Relaxed structures from a DFT study of these cases, among others:
- the reaction Hf* + 4 F* + 3 CH4(g) → HfF(CH3)3(g) + 3 HF(g) at the added Hf atom (originally bonded to 6 F) on HfF4(100) with one added HfF4 unit
- the etch reaction HfF4(s) + 3 CH4(g) → HfF(CH3)3(g) + 3 HF(g) of bulk HfF4 (C2/c)
- the reaction Hf(CH3)2* + F* + Al(CH3)3(g) → Hf(CH3)3* + AlF(CH3)2(g) at the added Hf atom (originally bonded to 6 F) on HfF4(100) with one added HfF4 unit
- the reaction Hf* + 4 F* + 3 Al(CH3)3(g) → HfF(CH3)3(g) + 3 AlF(CH3)2(g) at the added Hf atom (originally bonded to 6 F) on HfF4(100) with one added HfF4 unit
- the added Hf atom (originally bonded to 6 F) carrying 2 CH3 (the surface has 2 F fewer) on HfF4(100) with one added HfF4 unit
- the added Hf atom (originally bonded to 6 F) carrying 3 CH3 (the surface has 3 F fewer) on HfF4(100) with one added HfF4 unit
- the reaction Hf(CH3)2* + F* + CH4(g) → Hf(CH3)3* + HF(g) at the added Hf atom (originally bonded to 6 F) on HfF4(100) with one added HfF4 unit
- the reaction Hf(CH3)3* + F* → HfF(CH3)3(g) at the added Hf atom (originally bonded to 6 F) on HfF4(100) with one added HfF4 unit

They can include metastable forms and reference structures, such as a clean host or a free molecule. Learned potentials proposed many of the starting structures, and made any amorphous part.

A slab (C3F129H9Hf33), relaxed in r2SCAN+rVV10 with the first 54 atoms held:
174
Lattice="12.5099 0 0 -3.1301 12.1119 0 0 0 35" pbc="T T F"
F 6.862 3.337 6
F -0.847 4.198 6.009
F -0.958 9.393 6
F 3.844 10.254 6.009
F 12.185 1.041 6.611
F 3.534 3.062 6.595
F 4.365 7.097 6.611
F 8.224 9.118 6.595
F 9.27 5.714 6.898
F 1.45 11.769 6.898
F 7.005 0.626 7.086
F -0.815 6.682 7.086
F 9.272 3.13 7.294
F 1.452 9.186 7.294
Hf 7.364 2.529 7.61
Hf 10.753 4.718 7.566
Hf -0.456 8.585 7.61
Hf 2.933 10.774 7.566
F 1.586 2.205 8.095
F 6.276 8.261 8.095
F 4.196 5.037 8.199
F 8.885 11.093 8.199
F 5.468 2.561 8.308
F 10.158 8.617 8.308
F 11.482 2.902 8.389
F 3.661 8.958 8.389
Hf -0.117 1.059 8.47
Hf 3.429 3.119 8.461
Hf 4.573 7.115 8.47
Hf 8.118 9.175 8.461
F 7.421 4.031 8.985
F -0.319 5.206 9.028
F -0.399 10.087 8.985
F 4.371 11.262 9.028
F 1.973 4.347 9.243
F 6.662 10.404 9.243
F 10.512 0.708 9.254
F 3.602 1.217 9.28
F 8.157 1.512 9.276
F 6.129 6.044 9.302
F 2.691 6.764 9.254
F 8.292 7.274 9.28
F 0.337 7.568 9.277
F -1.691 12.1 9.302
F 9.638 5.04 9.384
F 1.818 11.096 9.384
F 0.243 1.979 10.409
F 4.248 3.604 10.396
Hf 7.881 5.522 10.368
Hf 1.084 5.927 10.354
F 4.932 8.034 10.409
F 8.938 9.661 10.396
Hf 0.06 11.578 10.368
Hf 5.774 11.983 10.354
F 7.163 0.309 11.417
F 6.279 4.597 11.413
F 2.771 5.4 11.435
F -0.666 6.373 11.406
F 5.293 10.254 11.443
F -1.528 10.656 11.411
F 7.457 11.449 11.419
F 4.671 0.384 11.505
F 2.29 0.93 11.508
F 9.449 1.517 11.513
F 8.659 3.915 11.457
F 0.607 4.208 11.472
F 9.352 6.453 11.497
F 6.973 6.97 11.523
F 1.615 7.57 11.513
F 0.848 9.966 11.461
F -0.007 0.39 12.316
Hf 0.914 2.27 12.331
Hf 4.386 4.423 12.317
Hf 5.606 8.329 12.335
Hf 9.075 10.484 12.307
F 2.781 3.085 12.363
F 4.686 6.442 12.358
F 7.477 9.131 12.356
F 5.168 2.569 12.74
F 11.437 2.583 12.739
F 3.605 8.618 12.718
F 9.865 8.628 12.725
Hf 5.972 0.709 13.12
F 7.553 2.072 13.092
Hf 9.428 2.868 13.124
F 10.328 4.757 13.066
Hf 10.645 6.769 13.104
F -0.261 8.117 13.118
Hf 1.615 8.928 13.121
F 2.541 10.802 13.071
F 5.691 4.762 13.925
F -0.207 5.759 13.904
F 5.588 9.686 13.916
F -2.123 10.82 13.911
F 4.049 0.521 13.979
F 9.748 0.979 14.015
F 1.598 1.193 13.989
F 0.94 3.586 13.991
F 8.069 4.197 13.992
F 3.176 4.853 14.036
F 8.7 6.586 13.981
F 1.919 7.022 14.001
F 6.297 7.281 14.036
F 0.282 10.258 13.991
F 7.877 10.95 13.968
F 4.482 11.859 13.961
F 10.121 3.213 15.04
F -1.754 7.467 15.034
F 6.103 1.459 15.061
Hf 1.408 5.288 15.064
Hf 7.158 5.688 15.085
F 2.35 9.249 15.054
Hf 6.149 11.32 15.09
Hf -0.659 11.746 15.072
F 6.973 9.685 16.036
F -0.207 4.427 16.142
F 5.375 6.015 16.135
F 0.468 6.821 16.142
F -1.058 9.947 16.132
F 4.505 10.501 16.137
F 8.385 0.789 16.188
F 2.856 1.282 16.217
F 6.732 3.903 16.187
F 8.892 5.21 16.191
F 1.07 11.293 16.214
F -2.362 12.051 16.201
F 2.204 3.809 16.35
F 2.783 6.181 16.366
F 7.505 7.213 16.432
F 7.54 12.067 16.414
Hf 6.94 2 16.983
Hf 10.451 4.101 16.987
Hf -0.97 8.071 16.972
Hf 2.626 10.19 16.978
F 11.315 2.225 17.059
F 9.547 8.522 17.075
F 4.913 2.385 17.159
F 3.711 8.397 17.202
F 0.967 8.948 17.239
F 6.225 0.074 17.327
F 8.761 2.95 17.335
F 10.861 6.138 17.343
Hf 3.013 2.635 17.849
Hf 4.193 6.532 17.795
Hf 12.096 0.47 17.875
F 1.052 1.99 17.932
Hf 7.561 8.741 17.881
F 4.08 4.525 18.022
F 8.534 10.563 18.138
F 5.956 7.209 18.4
F 6.07 9.767 18.497
F 3.427 0.86 18.745
F 10.671 4.045 18.847
F -0.972 8.261 18.836
F 6.846 2.145 18.855
F 2.598 10.167 18.856
F -1.995 11.868 19.006
F 11.045 0.862 19.379
F 3.172 6.702 19.36
F 8.303 8.017 19.452
F 2.579 3.201 19.604
Hf 2.632 0.02 20.59
H 0.645 9.588 20.652
H 5.27 0.765 21.012
H -1.033 9.491 21.201
C -0.127 10.106 21.231
H 4.258 2.152 21.423
C 4.327 1.061 21.489
H 0.833 1.815 21.69
H 0.138 0.19 21.785
C 1.067 0.763 21.89
H 0.217 10.147 22.273
H 4.409 0.806 22.553
H 1.389 0.693 22.935

A slab (C3F129H9Hf33), relaxed in r2SCAN+rVV10 with the first 54 atoms held:
174
Lattice="12.5099 0 0 -3.1301 12.1119 0 0 0 35" pbc="T T F"
F 6.862 3.337 6
F -0.847 4.198 6.009
F -0.958 9.393 6
F 3.844 10.254 6.009
F 12.185 1.041 6.611
F 3.534 3.062 6.595
F 4.365 7.097 6.611
F 8.224 9.118 6.595
F 9.27 5.714 6.898
F 1.45 11.769 6.898
F 7.005 0.626 7.086
F -0.815 6.682 7.086
F 9.272 3.13 7.294
F 1.452 9.186 7.294
Hf 7.364 2.529 7.61
Hf 10.753 4.718 7.566
Hf -0.456 8.585 7.61
Hf 2.933 10.774 7.566
F 1.586 2.205 8.095
F 6.276 8.261 8.095
F 4.196 5.037 8.199
F 8.885 11.093 8.199
F 5.468 2.561 8.308
F 10.158 8.617 8.308
F 11.482 2.902 8.389
F 3.661 8.958 8.389
Hf -0.117 1.059 8.47
Hf 3.429 3.119 8.461
Hf 4.573 7.115 8.47
Hf 8.118 9.175 8.461
F 7.421 4.031 8.985
F -0.319 5.206 9.028
F -0.399 10.087 8.985
F 4.371 11.262 9.028
F 1.973 4.347 9.243
F 6.662 10.404 9.243
F 10.512 0.708 9.254
F 3.602 1.217 9.28
F 8.157 1.512 9.276
F 6.129 6.044 9.302
F 2.691 6.764 9.254
F 8.292 7.274 9.28
F 0.337 7.568 9.277
F -1.691 12.1 9.302
F 9.638 5.04 9.384
F 1.818 11.096 9.384
F 0.243 1.979 10.409
F 4.248 3.604 10.396
Hf 7.881 5.522 10.368
Hf 1.084 5.927 10.354
F 4.932 8.034 10.409
F 8.938 9.661 10.396
Hf 0.06 11.578 10.368
Hf 5.774 11.983 10.354
F 7.163 0.311 11.418
F 6.279 4.596 11.413
F 2.771 5.399 11.435
F -0.666 6.374 11.405
F 5.292 10.254 11.443
F -1.528 10.655 11.412
F 7.456 11.448 11.42
F 4.672 0.384 11.504
F 2.291 0.929 11.509
F 9.449 1.517 11.513
F 8.661 3.914 11.455
F 0.606 4.208 11.472
F 9.352 6.453 11.498
F 6.973 6.969 11.524
F 1.615 7.57 11.513
F 0.849 9.966 11.46
F -0.008 0.389 12.313
Hf 0.914 2.27 12.331
Hf 4.386 4.423 12.317
Hf 5.606 8.33 12.335
Hf 9.074 10.483 12.307
F 2.781 3.085 12.363
F 4.685 6.441 12.358
F 7.477 9.131 12.355
F 5.168 2.569 12.741
F 11.437 2.583 12.741
F 3.605 8.617 12.718
F 9.865 8.629 12.727
Hf 5.972 0.709 13.12
F 7.554 2.073 13.096
Hf 9.428 2.868 13.123
F 10.329 4.757 13.067
Hf 10.645 6.769 13.104
F -0.262 8.118 13.117
Hf 1.615 8.928 13.121
F 2.542 10.802 13.07
F 5.69 4.762 13.926
F -0.205 5.76 13.902
F 5.588 9.686 13.916
F -2.124 10.822 13.914
F 4.047 0.52 13.974
F 9.749 0.979 14.014
F 1.592 1.191 13.989
F 0.942 3.585 13.991
F 8.069 4.203 13.985
F 3.175 4.853 14.035
F 8.701 6.59 13.983
F 1.918 7.024 14.002
F 6.294 7.281 14.038
F 0.282 10.258 13.99
F 7.877 10.949 13.967
F 4.483 11.859 13.961
F 10.115 3.213 15.041
F -1.751 7.464 15.035
F 6.101 1.455 15.063
Hf 1.409 5.288 15.064
Hf 7.158 5.688 15.084
F 2.35 9.252 15.054
Hf 6.15 11.32 15.09
Hf -0.658 11.746 15.071
F 6.973 9.686 16.037
F -0.21 4.427 16.136
F 5.379 6.005 16.145
F 0.47 6.819 16.146
F -1.056 9.943 16.128
F 4.505 10.504 16.137
F 8.389 0.789 16.189
F 2.86 1.296 16.199
F 6.738 3.898 16.18
F 8.891 5.21 16.191
F 1.069 11.297 16.215
F -2.35 12.05 16.217
F 2.199 3.815 16.356
F 2.789 6.186 16.359
F 7.503 7.213 16.433
F 7.546 12.066 16.409
Hf 6.943 1.999 16.984
Hf 10.451 4.101 16.986
Hf -0.968 8.069 16.972
Hf 2.625 10.192 16.978
F 11.315 2.226 17.052
F 9.548 8.521 17.074
F 4.916 2.394 17.16
F 3.713 8.399 17.2
F 0.968 8.948 17.237
F 6.225 0.076 17.33
F 8.763 2.95 17.34
F 10.861 6.138 17.344
Hf 3.014 2.627 17.843
Hf 4.19 6.534 17.796
Hf 12.091 0.475 17.879
F 1.049 1.998 17.928
Hf 7.564 8.743 17.881
F 4.059 4.527 18.035
F 8.543 10.564 18.136
F 5.952 7.215 18.4
F 6.078 9.774 18.5
F 3.418 0.83 18.702
F 10.681 4.043 18.846
F -0.97 8.26 18.836
F 6.846 2.149 18.855
F 2.598 10.165 18.856
F -2.019 11.896 19.045
F 11.011 0.863 19.363
F 3.165 6.715 19.357
F 8.304 8.015 19.45
F 2.615 3.137 19.626
Hf 2.658 0.047 20.587
H 0.595 9.585 20.678
H 5.358 0.538 20.924
H -1.101 9.528 21.177
C -0.181 10.121 21.234
H 4.52 2.051 21.272
C 4.464 0.965 21.398
H 0.192 0.456 21.801
H 1.111 1.969 21.837
C 1.192 0.882 21.945
H 0.132 10.154 22.285
H 4.542 0.76 22.473
H 1.494 0.678 22.979

A slab (C3F129H9Hf33), relaxed in r2SCAN+rVV10 with the first 54 atoms held:
174
Lattice="12.5099 0 0 -3.1301 12.1119 0 0 0 35" pbc="T T F"
F 6.862 3.337 6
F -0.847 4.198 6.009
F -0.958 9.393 6
F 3.844 10.254 6.009
F 12.185 1.041 6.611
F 3.534 3.062 6.595
F 4.365 7.097 6.611
F 8.224 9.118 6.595
F 9.27 5.714 6.898
F 1.45 11.769 6.898
F 7.005 0.626 7.086
F -0.815 6.682 7.086
F 9.272 3.13 7.294
F 1.452 9.186 7.294
Hf 7.364 2.529 7.61
Hf 10.753 4.718 7.566
Hf -0.456 8.585 7.61
Hf 2.933 10.774 7.566
F 1.586 2.205 8.095
F 6.276 8.261 8.095
F 4.196 5.037 8.199
F 8.885 11.093 8.199
F 5.468 2.561 8.308
F 10.158 8.617 8.308
F 11.482 2.902 8.389
F 3.661 8.958 8.389
Hf -0.117 1.059 8.47
Hf 3.429 3.119 8.461
Hf 4.573 7.115 8.47
Hf 8.118 9.175 8.461
F 7.421 4.031 8.985
F -0.319 5.206 9.028
F -0.399 10.087 8.985
F 4.371 11.262 9.028
F 1.973 4.347 9.243
F 6.662 10.404 9.243
F 10.512 0.708 9.254
F 3.602 1.217 9.28
F 8.157 1.512 9.276
F 6.129 6.044 9.302
F 2.691 6.764 9.254
F 8.292 7.274 9.28
F 0.337 7.568 9.277
F -1.691 12.1 9.302
F 9.638 5.04 9.384
F 1.818 11.096 9.384
F 0.243 1.979 10.409
F 4.248 3.604 10.396
Hf 7.881 5.522 10.368
Hf 1.084 5.927 10.354
F 4.932 8.034 10.409
F 8.938 9.661 10.396
Hf 0.06 11.578 10.368
Hf 5.774 11.983 10.354
F 7.164 0.316 11.418
F 8.663 3.912 11.449
F 6.28 4.595 11.414
F 2.77 5.398 11.435
F -0.668 6.377 11.403
F 5.29 10.254 11.443
F -1.526 10.654 11.415
F 7.455 11.446 11.419
F 4.673 0.384 11.503
F 2.291 0.928 11.509
F 9.448 1.516 11.514
F 0.605 4.209 11.472
F 9.349 6.453 11.5
F 6.971 6.967 11.527
F 1.615 7.569 11.514
F 0.852 9.965 11.456
F -0.009 0.388 12.307
Hf 0.914 2.269 12.331
Hf 4.386 4.423 12.317
Hf 5.605 8.329 12.335
Hf 9.074 10.483 12.306
F 2.782 3.082 12.362
F 4.684 6.441 12.356
F 7.477 9.128 12.354
F 5.17 2.57 12.743
F 11.437 2.582 12.743
F 3.604 8.618 12.718
F 9.867 8.631 12.729
Hf 5.972 0.708 13.121
F 7.553 2.076 13.107
Hf 9.427 2.87 13.12
F 10.333 4.759 13.063
Hf 10.646 6.77 13.105
F -0.261 8.12 13.119
Hf 1.614 8.929 13.12
F 2.544 10.803 13.072
F 5.685 4.763 13.928
F -0.199 5.762 13.894
F 5.588 9.684 13.916
F -2.132 10.825 13.921
F 4.044 0.522 13.966
F 9.752 0.983 14.015
F 1.581 1.186 13.988
F 0.944 3.584 13.99
F 8.069 4.221 13.964
F 3.175 4.852 14.032
F 8.702 6.599 13.988
F 1.921 7.026 14.001
F 6.285 7.277 14.046
F 0.279 10.265 13.978
F 7.875 10.947 13.961
F 4.49 11.86 13.954
F 10.098 3.22 15.038
F -1.745 7.454 15.037
F 6.099 1.434 15.071
Hf 1.41 5.29 15.06
Hf 7.159 5.687 15.084
F 2.34 9.254 15.053
Hf 6.151 11.32 15.086
Hf -0.655 11.746 15.069
F 6.969 9.685 16.036
F -0.217 4.433 16.122
F -1.047 9.933 16.116
F 4.499 10.509 16.131
F 8.397 0.784 16.197
F 2.872 1.327 16.161
F 6.757 3.873 16.155
F 8.887 5.211 16.196
F 5.389 5.965 16.174
F 0.476 6.817 16.153
F 1.069 11.303 16.213
F 2.799 6.187 16.347
F -2.318 12.049 16.254
F 2.192 3.824 16.36
F 7.495 7.216 16.433
F 7.562 12.06 16.39
Hf 6.951 1.993 16.989
F 11.322 2.227 17.018
Hf 10.453 4.1 16.983
Hf -0.965 8.068 16.976
Hf 2.625 10.192 16.981
F 9.551 8.519 17.074
F 4.923 2.413 17.163
F 3.72 8.394 17.178
F 0.971 8.951 17.244
F 6.223 0.077 17.345
F 8.772 2.947 17.35
F 10.86 6.135 17.348
Hf 3.016 2.609 17.825
Hf 4.183 6.536 17.799
Hf 12.079 0.487 17.884
F 1.043 2.025 17.922
Hf 7.566 8.749 17.88
F 3.996 4.528 18.076
F 8.556 10.569 18.132
F 5.941 7.226 18.401
F 6.087 9.786 18.502
F 3.387 0.769 18.615
F 10.72 4.027 18.838
F -0.965 8.255 18.84
F 6.848 2.167 18.856
F 2.631 10.141 18.855
F -2.082 11.973 19.128
F 10.921 0.882 19.307
F 3.155 6.745 19.354
F 8.301 8.009 19.447
F 2.697 2.963 19.676
Hf 2.659 0.235 20.602
H 0.252 9.669 20.733
H 5.403 0.058 20.879
H 5.018 1.776 20.96
C 4.669 0.781 21.256
H -1.43 9.824 21.253
C -0.445 10.301 21.295
H 0.561 1.84 21.457
C 1.362 1.299 21.975
H -0.115 10.296 22.341
H 4.714 0.736 22.352
H 1.933 2.039 22.546
H 0.889 0.613 22.688

A slab (C3F129H9Hf33), relaxed in r2SCAN+rVV10 with the first 54 atoms held:
174
Lattice="12.5099 0 0 -3.1301 12.1119 0 0 0 35" pbc="T T F"
F 6.862 3.337 6
F -0.847 4.198 6.009
F -0.958 9.393 6
F 3.844 10.254 6.009
F 12.185 1.041 6.611
F 3.534 3.062 6.595
F 4.365 7.097 6.611
F 8.224 9.118 6.595
F 9.27 5.714 6.898
F 1.45 11.769 6.898
F 7.005 0.626 7.086
F -0.815 6.682 7.086
F 9.272 3.13 7.294
F 1.452 9.186 7.294
Hf 7.364 2.529 7.61
Hf 10.753 4.718 7.566
Hf -0.456 8.585 7.61
Hf 2.933 10.774 7.566
F 1.586 2.205 8.095
F 6.276 8.261 8.095
F 4.196 5.037 8.199
F 8.885 11.093 8.199
F 5.468 2.561 8.308
F 10.158 8.617 8.308
F 11.482 2.902 8.389
F 3.661 8.958 8.389
Hf -0.117 1.059 8.47
Hf 3.429 3.119 8.461
Hf 4.573 7.115 8.47
Hf 8.118 9.175 8.461
F 7.421 4.031 8.985
F -0.319 5.206 9.028
F -0.399 10.087 8.985
F 4.371 11.262 9.028
F 1.973 4.347 9.243
F 6.662 10.404 9.243
F 10.512 0.708 9.254
F 3.602 1.217 9.28
F 8.157 1.512 9.276
F 6.129 6.044 9.302
F 2.691 6.764 9.254
F 8.292 7.274 9.28
F 0.337 7.568 9.277
F -1.691 12.1 9.302
F 9.638 5.04 9.384
F 1.818 11.096 9.384
F 0.243 1.979 10.409
F 4.248 3.604 10.396
Hf 7.881 5.522 10.368
Hf 1.084 5.927 10.354
F 4.932 8.034 10.409
F 8.938 9.661 10.396
Hf 0.06 11.578 10.368
Hf 5.774 11.983 10.354
F 7.157 0.309 11.412
F 6.275 4.603 11.412
F 2.775 5.403 11.429
F -0.66 6.362 11.42
F 5.297 10.258 11.445
F -1.53 10.656 11.402
F 7.466 11.457 11.417
F 4.669 0.383 11.507
F 2.291 0.931 11.509
F 9.442 1.514 11.52
F 8.646 3.914 11.465
F 0.612 4.206 11.468
F 9.352 6.457 11.496
F 6.975 6.976 11.517
F 1.618 7.571 11.511
F 0.846 9.97 11.468
F 0.002 0.393 12.337
Hf 0.915 2.271 12.334
Hf 4.383 4.426 12.317
Hf 5.608 8.328 12.333
Hf 9.079 10.485 12.306
F 2.78 3.09 12.369
F 4.687 6.444 12.362
F 7.478 9.138 12.357
F 5.166 2.568 12.736
F 11.432 2.581 12.723
F 3.605 8.62 12.712
F 9.862 8.627 12.721
F 10.321 4.756 13.043
Hf 5.971 0.709 13.116
F 7.553 2.07 13.095
Hf 9.431 2.87 13.129
Hf 10.64 6.77 13.112
F -0.26 8.106 13.111
Hf 1.615 8.921 13.123
F 2.531 10.803 13.085
F 5.697 4.755 13.92
F 5.592 9.678 13.916
F -2.1 10.816 13.894
F 4.489 11.854 13.941
F 4.04 0.521 13.981
F 9.752 0.993 14.031
F 1.629 1.219 14.004
F 0.912 3.601 13.979
F 8.076 4.174 14.033
F 3.172 4.871 14.027
F -0.252 5.753 13.963
F 8.708 6.566 13.99
F 1.904 7.005 14.005
F 6.317 7.278 14.021
F 0.284 10.234 14.015
F 7.882 10.96 13.969
F 10.18 3.24 15.035
F -1.765 7.522 15.033
F 2.37 9.218 15.044
F 6.086 1.453 15.058
Hf 1.402 5.279 15.079
Hf 7.147 5.683 15.091
Hf 6.144 11.319 15.079
Hf -0.649 11.748 15.077
F 6.99 9.697 16.034
F 5.355 6.059 16.096
F 0.458 6.84 16.132
F 4.519 10.485 16.121
F -2.439 12.081 16.085
F 8.352 0.782 16.167
F 2.271 3.723 16.223
F 6.684 3.911 16.209
F -0.161 4.409 16.225
F 8.881 5.213 16.209
F -1.069 9.992 16.175
F 1.113 11.269 16.183
F 2.85 1.174 16.357
F 7.508 7.219 16.42
F 7.493 12.082 16.435
F 2.733 6.102 16.455
Hf 6.914 1.991 16.984
Hf 10.443 4.113 16.996
Hf -0.971 8.091 16.976
Hf 2.653 10.161 16.963
F 11.262 2.218 17.135
F 3.726 8.344 17.136
F 9.544 8.543 17.09
F 4.888 2.311 17.212
F 0.971 8.953 17.239
F 6.236 0.047 17.342
F 8.744 2.947 17.28
F 10.863 6.157 17.335
Hf 12.117 0.446 17.81
Hf 4.213 6.507 17.81
F 1.039 1.959 17.903
Hf 2.97 2.702 17.87
Hf 7.549 8.733 17.881
F 4.233 4.5 17.993
F 8.486 10.576 18.16
F 5.986 7.18 18.394
F 6.037 9.736 18.483
F -1.827 11.722 18.685
F -0.966 8.316 18.842
F 2.712 10.077 18.834
F 6.889 2.123 18.86
F 10.555 4.085 18.865
F 3.312 1.204 19.14
F 2.208 3.776 19.231
F 3.255 6.703 19.406
F 8.304 8.018 19.449
F 11.431 0.858 19.515
Hf -0.909 11.908 20.583
H -2.468 9.634 20.842
H 0.928 9.826 20.81
H 1.792 11.352 21.044
C 0.848 10.832 21.234
H 9.042 11.03 21.266
H 1.431 2.325 21.402
C -2.463 10.602 21.359
C 1.984 1.51 21.884
H 2.964 1.909 22.174
H 0.742 10.719 22.322
H -2.297 10.397 22.424
H 1.446 1.243 22.799
